Relaxed structures: Pm-3m SrHg(100) on I4/mcm CsN3(100)

10 cells of SrHg(100) on 3 of CsN3(100), with [010] along [001]; the film is strained by +1.0% and −1.3% in the plane and +0.2% along its normal. The learned potential PET-MAD placed the film on the substrate, for up to three pairs of terminations. DFT then relaxed up to 6 Å on each side of the interface, with the rest of the substrate held and the rest of the film rigid, and the same atoms of each slab alone.

The interface (36 Cs, 30 Hg, 108 N and 30 Sr atoms), relaxed in r2SCAN+rVV10:
204
Lattice="0 7.9768 0 -19.4895 0 0 0 0 43.2" pbc="T T F"
N -13.901 3.95 6.531
N -7.404 3.95 6.531
N -0.908 3.95 6.531
N -18.584 7.937 6.506
N -12.088 7.937 6.506
N -5.591 7.937 6.506
Cs -16.251 1.973 7.134
Cs -9.755 1.973 7.134
Cs -3.258 1.973 7.134
Cs -16.228 5.966 7.134
Cs -9.731 5.966 7.134
Cs -3.235 5.966 7.134
N -12.997 7.958 7.24
N -6.501 7.958 7.24
N -0.004 7.958 7.24
N -19.476 3.966 7.25
N -12.98 3.966 7.25
N -6.483 3.966 7.25
N -13.918 0.003 7.983
N -7.422 0.003 7.983
N -0.925 0.003 7.983
N -18.543 3.984 7.977
N -12.047 3.984 7.977
N -5.55 3.984 7.977
N -15.443 3.973 9.543
N -8.947 3.973 9.543
N -2.45 3.973 9.543
N -17.04 7.955 9.544
N -10.543 7.955 9.544
N -4.047 7.955 9.544
Cs -12.993 1.989 10.387
Cs -6.496 1.989 10.387
Cs 0 1.989 10.387
N -16.261 3.981 10.389
N -9.764 3.981 10.389
N -3.268 3.981 10.389
Cs -12.997 5.977 10.384
Cs -6.5 5.977 10.384
Cs -0.004 5.977 10.384
N -16.221 7.966 10.389
N -9.725 7.966 10.389
N -3.228 7.966 10.389
N -15.404 0 11.233
N -8.908 0 11.233
N -2.411 0 11.233
N -17.078 3.988 11.233
N -10.582 3.988 11.233
N -4.085 3.988 11.233
N -18.652 0 12.807
N -12.156 0 12.807
N -5.659 0 12.807
N -13.83 3.988 12.807
N -7.334 3.988 12.807
N -0.837 3.988 12.807
N -12.993 0 13.645
N -6.497 0 13.645
N 0 0 13.645
Cs -16.241 1.994 13.645
Cs -9.745 1.994 13.645
Cs -3.248 1.994 13.645
N -12.993 3.988 13.645
N -6.497 3.988 13.645
N 0 3.988 13.645
Cs -16.241 5.983 13.645
Cs -9.745 5.983 13.645
Cs -3.248 5.983 13.645
N -13.83 0 14.482
N -7.334 0 14.482
N -0.837 0 14.482
N -18.652 3.988 14.482
N -12.156 3.988 14.482
N -5.659 3.988 14.482
N -17.078 0 16.056
N -10.582 0 16.056
N -4.085 0 16.056
N -15.404 3.988 16.056
N -8.908 3.988 16.056
N -2.411 3.988 16.056
N -16.241 0 16.893
N -9.745 0 16.893
N -3.248 0 16.893
Cs -12.993 1.994 16.893
Cs -6.497 1.994 16.893
Cs 0 1.994 16.893
N -16.241 3.988 16.893
N -9.745 3.988 16.893
N -3.248 3.988 16.893
Cs -12.993 5.983 16.893
Cs -6.497 5.983 16.893
Cs 0 5.983 16.893
N -15.404 0 17.73
N -8.908 0 17.73
N -2.411 0 17.73
N -17.078 3.988 17.73
N -10.582 3.988 17.73
N -4.085 3.988 17.73
N -18.652 0 19.304
N -12.156 0 19.304
N -5.659 0 19.304
N -13.83 3.988 19.304
N -7.334 3.988 19.304
N -0.837 3.988 19.304
N -12.968 3.976 20.106
N -6.492 3.977 20.127
N -0.001 3.976 20.132
N -12.992 7.965 20.134
N -6.49 7.964 20.138
N -0.01 7.965 20.121
Cs -9.706 1.966 20.175
Cs -3.252 2.002 20.173
Cs -9.718 5.994 20.173
Cs -3.263 5.959 20.173
Cs -16.221 1.99 20.262
Cs -16.233 5.966 20.263
N -12.107 3.963 20.911
N -0.856 7.954 20.943
N -18.656 3.963 20.965
N -5.65 3.965 20.95
N -13.822 7.954 20.97
N -7.321 7.951 20.973
N -8.835 3.986 22.498
N -4.082 7.974 22.52
N -15.467 3.975 22.809
N -2.731 3.975 22.846
N -16.92 7.956 22.849
N -10.131 7.964 22.908
Cs -12.816 1.957 23.302
Cs -6.472 1.973 23.306
Cs -0.038 1.96 23.303
N -9.656 3.969 23.345
Cs -12.803 5.97 23.3
Cs -6.44 5.956 23.307
Cs -0.043 5.966 23.301
N -3.239 7.963 23.342
N -16.008 7.948 23.595
N -3.489 3.959 23.75
N -9.374 7.951 23.813
N -15.919 3.963 23.901
N -10.465 3.952 24.197
N -2.405 7.951 24.172
N -15.115 7.94 24.362
N -4.225 3.945 24.677
N -8.642 7.938 24.744
N -16.351 3.952 24.998
Sr -10.409 3.943 26.888
Sr -2.606 7.932 26.892
Sr -2.638 3.943 26.993
Sr -14.344 7.932 26.984
Sr -10.347 7.932 27.029
Sr -18.102 3.944 27.075
Sr -14.418 3.944 27.119
Sr -6.361 3.946 27.136
Sr -6.654 7.933 27.102
Sr -18.198 7.932 27.27
Hg -12.344 1.955 28.777
Hg -0.695 1.981 28.842
Hg -12.343 5.931 28.777
Hg -0.695 5.905 28.842
Hg -4.525 1.877 28.855
Hg -8.471 2.026 28.865
Hg -8.471 5.861 28.863
Hg -4.524 6.011 28.855
Hg -16.227 1.924 28.984
Hg -16.227 5.963 28.985
Sr -10.416 3.943 30.832
Sr -2.621 3.943 30.845
Sr -10.39 7.931 30.837
Sr -2.591 7.931 30.841
Sr -18.2 3.943 30.878
Sr -14.272 3.943 30.885
Sr -6.484 3.943 30.881
Sr -18.205 7.931 30.932
Sr -14.254 7.931 30.864
Sr -6.511 7.931 30.873
Hg -16.241 1.948 32.844
Hg -12.343 1.948 32.844
Hg -8.445 1.948 32.844
Hg -4.547 1.948 32.844
Hg -0.649 1.948 32.844
Hg -16.241 5.937 32.844
Hg -12.343 5.937 32.844
Hg -8.445 5.937 32.844
Hg -4.547 5.937 32.844
Hg -0.649 5.937 32.844
Sr -18.192 3.937 34.791
Sr -14.294 3.937 34.791
Sr -10.396 3.937 34.791
Sr -6.498 3.937 34.791
Sr -2.6 3.937 34.791
Sr -18.192 7.926 34.791
Sr -14.294 7.926 34.791
Sr -10.396 7.926 34.791
Sr -6.498 7.926 34.791
Sr -2.6 7.926 34.791
Hg -16.242 1.94 36.669
Hg -12.344 1.94 36.669
Hg -8.446 1.94 36.669
Hg -4.548 1.94 36.669
Hg -0.65 1.94 36.669
Hg -16.242 5.928 36.669
Hg -12.344 5.928 36.669
Hg -8.446 5.928 36.669
Hg -4.548 5.928 36.669
Hg -0.65 5.928 36.669

The strained slab of Pm-3m SrHg(100) alone (30 Hg and 30 Sr atoms), relaxed in r2SCAN+rVV10:
60
Lattice="0 7.9768 0 -19.4895 0 0 0 0 23.04" pbc="T T F"
Sr -18.169 3.937 6.74
Sr -14.271 3.937 6.74
Sr -10.373 3.937 6.74
Sr -6.476 3.937 6.74
Sr -2.578 3.937 6.74
Sr -18.169 7.925 6.74
Sr -14.271 7.925 6.74
Sr -10.373 7.925 6.74
Sr -6.476 7.925 6.74
Sr -2.578 7.925 6.74
Hg -16.22 1.943 8.553
Hg -12.323 1.943 8.553
Hg -8.425 1.943 8.553
Hg -4.527 1.943 8.553
Hg -0.629 1.943 8.553
Hg -16.22 5.931 8.553
Hg -12.323 5.931 8.553
Hg -8.425 5.931 8.553
Hg -4.527 5.931 8.553
Hg -0.629 5.931 8.553
Sr -18.17 3.937 10.558
Sr -14.272 3.937 10.558
Sr -10.374 3.937 10.558
Sr -6.476 3.937 10.558
Sr -2.578 3.937 10.558
Sr -18.17 7.925 10.558
Sr -14.272 7.925 10.558
Sr -10.374 7.925 10.558
Sr -6.476 7.925 10.558
Sr -2.578 7.925 10.558
Hg -16.222 1.943 12.534
Hg -12.324 1.943 12.534
Hg -8.426 1.943 12.534
Hg -4.528 1.943 12.534
Hg -0.63 1.943 12.534
Hg -16.222 5.931 12.534
Hg -12.324 5.931 12.534
Hg -8.426 5.931 12.534
Hg -4.528 5.931 12.534
Hg -0.63 5.931 12.534
Sr -18.172 3.932 14.481
Sr -14.274 3.932 14.481
Sr -10.377 3.932 14.481
Sr -6.479 3.932 14.481
Sr -2.581 3.932 14.481
Sr -18.172 7.92 14.481
Sr -14.274 7.92 14.481
Sr -10.377 7.92 14.481
Sr -6.479 7.92 14.481
Sr -2.581 7.92 14.481
Hg -16.223 1.934 16.359
Hg -12.325 1.934 16.359
Hg -8.427 1.934 16.359
Hg -4.529 1.934 16.359
Hg -0.631 1.934 16.359
Hg -16.223 5.923 16.359
Hg -12.325 5.923 16.359
Hg -8.427 5.923 16.359
Hg -4.529 5.923 16.359
Hg -0.631 5.923 16.359

The interface (36 Cs, 30 Hg, 108 N and 30 Sr atoms), relaxed in r2SCAN+rVV10:
204
Lattice="0 7.9768 0 -19.4895 0 0 0 0 43.2" pbc="T T F"
N -13.901 3.95 6.693
N -7.404 3.95 6.693
N -0.908 3.95 6.693
N -18.584 7.937 6.668
N -12.088 7.937 6.668
N -5.591 7.937 6.668
Cs -16.251 1.973 7.296
Cs -9.755 1.973 7.296
Cs -3.258 1.973 7.296
Cs -16.228 5.966 7.296
Cs -9.731 5.966 7.296
Cs -3.235 5.966 7.296
N -19.476 3.966 7.412
N -12.98 3.966 7.412
N -6.483 3.966 7.412
N -12.997 7.958 7.402
N -6.501 7.958 7.402
N -0.004 7.958 7.402
N -13.918 0.003 8.145
N -7.422 0.003 8.145
N -0.925 0.003 8.145
N -18.543 3.984 8.139
N -12.047 3.984 8.139
N -5.55 3.984 8.139
N -15.443 3.973 9.705
N -8.947 3.973 9.705
N -2.45 3.973 9.705
N -17.04 7.955 9.706
N -10.543 7.955 9.706
N -4.047 7.955 9.706
Cs -12.993 1.989 10.548
Cs -6.496 1.989 10.548
Cs 0 1.989 10.548
Cs -12.997 5.977 10.545
Cs -6.5 5.977 10.545
Cs -0.004 5.977 10.545
N -16.261 3.981 10.55
N -9.764 3.981 10.55
N -3.268 3.981 10.55
N -16.221 7.966 10.55
N -9.725 7.966 10.55
N -3.228 7.966 10.55
N -15.404 0 11.395
N -8.908 0 11.395
N -2.411 0 11.395
N -17.078 3.988 11.395
N -10.582 3.988 11.395
N -4.085 3.988 11.395
N -18.652 0 12.969
N -12.156 0 12.969
N -5.659 0 12.969
N -13.83 3.988 12.969
N -7.334 3.988 12.969
N -0.837 3.988 12.969
N -12.993 0 13.806
N -6.497 0 13.806
N 0 0 13.806
Cs -16.241 1.994 13.806
Cs -9.745 1.994 13.806
Cs -3.248 1.994 13.806
N -12.993 3.988 13.806
N -6.497 3.988 13.806
N 0 3.988 13.806
Cs -16.241 5.983 13.806
Cs -9.745 5.983 13.806
Cs -3.248 5.983 13.806
N -13.83 0 14.643
N -7.334 0 14.643
N -0.837 0 14.643
N -18.652 3.988 14.643
N -12.156 3.988 14.643
N -5.659 3.988 14.643
N -17.078 0 16.217
N -10.582 0 16.217
N -4.085 0 16.217
N -15.404 3.988 16.217
N -8.908 3.988 16.217
N -2.411 3.988 16.217
N -16.241 0 17.055
N -9.745 0 17.055
N -3.248 0 17.055
Cs -12.993 1.994 17.055
Cs -6.497 1.994 17.055
Cs 0 1.994 17.055
N -16.241 3.988 17.055
N -9.745 3.988 17.055
N -3.248 3.988 17.055
Cs -12.993 5.983 17.055
Cs -6.497 5.983 17.055
Cs 0 5.983 17.055
N -15.404 0 17.892
N -8.908 0 17.892
N -2.411 0 17.892
N -17.078 3.988 17.892
N -10.582 3.988 17.892
N -4.085 3.988 17.892
N -18.652 0 19.466
N -12.156 0 19.466
N -5.659 0 19.466
N -13.83 3.988 19.466
N -7.334 3.988 19.466
N -0.837 3.988 19.466
N -12.978 0.022 20.31
N -6.492 0.001 20.3
Cs -16.231 1.999 20.294
Cs -9.757 1.999 20.29
N -13.008 4.011 20.31
N -6.503 3.966 20.301
N -0.003 3.974 20.298
Cs -16.229 5.988 20.288
Cs -9.751 5.985 20.305
N -19.481 7.957 20.302
Cs -3.249 1.988 20.36
Cs -3.243 5.979 20.363
N -7.323 0.001 21.134
N -5.675 3.944 21.137
N -18.659 3.958 21.131
N -0.818 7.936 21.141
N -13.8 0.045 21.154
N -12.187 4.035 21.154
N -17.135 0.02 22.638
N -8.835 3.969 22.644
N -10.71 0.01 22.691
N -15.305 4.002 22.696
N -4.179 0.018 22.823
N -2.286 4.027 22.817
N -16.261 0.144 23.421
N -9.717 4.096 23.422
N -9.794 7.884 23.426
N -16.187 3.819 23.456
N -3.265 3.94 23.47
Cs -6.481 5.938 23.542
N -3.194 7.857 23.461
Cs -6.586 1.931 23.616
Cs -0.057 1.923 23.563
Cs -12.907 2.089 23.618
Cs -19.301 5.888 23.599
Cs -13.085 6.072 23.615
N -4.245 3.846 24.109
N -2.212 7.714 24.084
N -15.4 0.263 24.213
N -17.067 3.638 24.216
N -10.582 4.222 24.207
N -8.879 7.781 24.157
Hg -9.292 0.29 26.711
Hg -9.167 4.007 26.697
Hg -16.571 4.444 26.694
Hg -4.633 4.37 26.729
Hg -16.645 7.814 26.668
Hg -4.82 0.01 26.828
Hg -1.594 0.075 26.777
Hg -1.438 4.212 26.862
Hg -12.808 0.088 27.004
Hg -12.888 4.149 27.015
Sr -18.772 2.119 28.487
Sr -7.017 2.143 28.519
Sr -7.014 6.099 28.529
Sr -18.754 6.151 28.594
Sr -14.883 2.125 28.672
Sr -10.926 2.13 28.792
Sr -3.154 2.153 28.798
Sr -14.835 6.111 28.806
Sr -10.884 6.124 28.77
Sr -3.141 6.137 28.93
Hg -8.907 0.146 30.643
Hg -16.838 0.163 30.622
Hg -5.172 0.163 30.619
Hg -16.849 4.108 30.62
Hg -8.918 4.122 30.625
Hg -1.121 4.095 30.626
Hg -12.887 0.155 30.653
Hg -1.131 0.184 30.678
Hg -12.893 4.11 30.655
Hg -5.166 4.115 30.672
Sr -18.733 2.135 32.615
Sr -14.835 2.135 32.615
Sr -10.937 2.135 32.615
Sr -7.039 2.135 32.615
Sr -3.141 2.135 32.615
Sr -18.733 6.124 32.615
Sr -14.835 6.124 32.615
Sr -10.937 6.124 32.615
Sr -7.039 6.124 32.615
Sr -3.141 6.124 32.615
Hg -16.784 0.143 34.645
Hg -12.886 0.143 34.645
Hg -8.988 0.143 34.645
Hg -5.09 0.143 34.645
Hg -1.192 0.143 34.645
Hg -16.784 4.131 34.645
Hg -12.886 4.131 34.645
Hg -8.988 4.131 34.645
Hg -5.09 4.131 34.645
Hg -1.192 4.131 34.645
Sr -18.733 2.134 36.506
Sr -14.835 2.134 36.506
Sr -10.937 2.134 36.506
Sr -7.039 2.134 36.506
Sr -3.141 2.134 36.506
Sr -18.733 6.122 36.506
Sr -14.835 6.122 36.506
Sr -10.937 6.122 36.506
Sr -7.039 6.122 36.506
Sr -3.141 6.122 36.506

The strained slab of Pm-3m SrHg(100) alone (30 Hg and 30 Sr atoms), relaxed in r2SCAN+rVV10:
60
Lattice="0 7.9768 0 -19.4895 0 0 0 0 23.04" pbc="T T F"
Hg -16.778 0.134 6.679
Hg -12.88 0.134 6.679
Hg -8.982 0.134 6.679
Hg -5.084 0.134 6.679
Hg -1.187 0.134 6.679
Hg -16.778 4.122 6.679
Hg -12.88 4.122 6.679
Hg -8.982 4.122 6.679
Hg -5.084 4.122 6.679
Hg -1.187 4.122 6.679
Sr -18.727 2.132 8.557
Sr -14.829 2.132 8.557
Sr -10.932 2.132 8.557
Sr -7.034 2.132 8.557
Sr -3.136 2.132 8.557
Sr -18.727 6.12 8.557
Sr -14.829 6.12 8.557
Sr -10.932 6.12 8.557
Sr -7.034 6.12 8.557
Sr -3.136 6.12 8.557
Hg -16.778 0.141 10.509
Hg -12.88 0.141 10.509
Hg -8.982 0.141 10.509
Hg -5.085 0.141 10.509
Hg -1.187 0.141 10.509
Hg -16.778 4.129 10.509
Hg -12.88 4.129 10.509
Hg -8.982 4.129 10.509
Hg -5.085 4.129 10.509
Hg -1.187 4.129 10.509
Sr -18.727 2.132 12.47
Sr -14.829 2.132 12.47
Sr -10.931 2.132 12.47
Sr -7.033 2.132 12.47
Sr -3.135 2.132 12.47
Sr -18.727 6.12 12.47
Sr -14.829 6.12 12.47
Sr -10.931 6.12 12.47
Sr -7.033 6.12 12.47
Sr -3.135 6.12 12.47
Hg -16.778 0.14 14.5
Hg -12.88 0.14 14.5
Hg -8.982 0.14 14.5
Hg -5.085 0.14 14.5
Hg -1.187 0.14 14.5
Hg -16.778 4.128 14.5
Hg -12.88 4.128 14.5
Hg -8.982 4.128 14.5
Hg -5.085 4.128 14.5
Hg -1.187 4.128 14.5
Sr -18.727 2.131 16.361
Sr -14.829 2.131 16.361
Sr -10.931 2.131 16.361
Sr -7.033 2.131 16.361
Sr -3.135 2.131 16.361
Sr -18.727 6.119 16.361
Sr -14.829 6.119 16.361
Sr -10.931 6.119 16.361
Sr -7.033 6.119 16.361
Sr -3.135 6.119 16.361
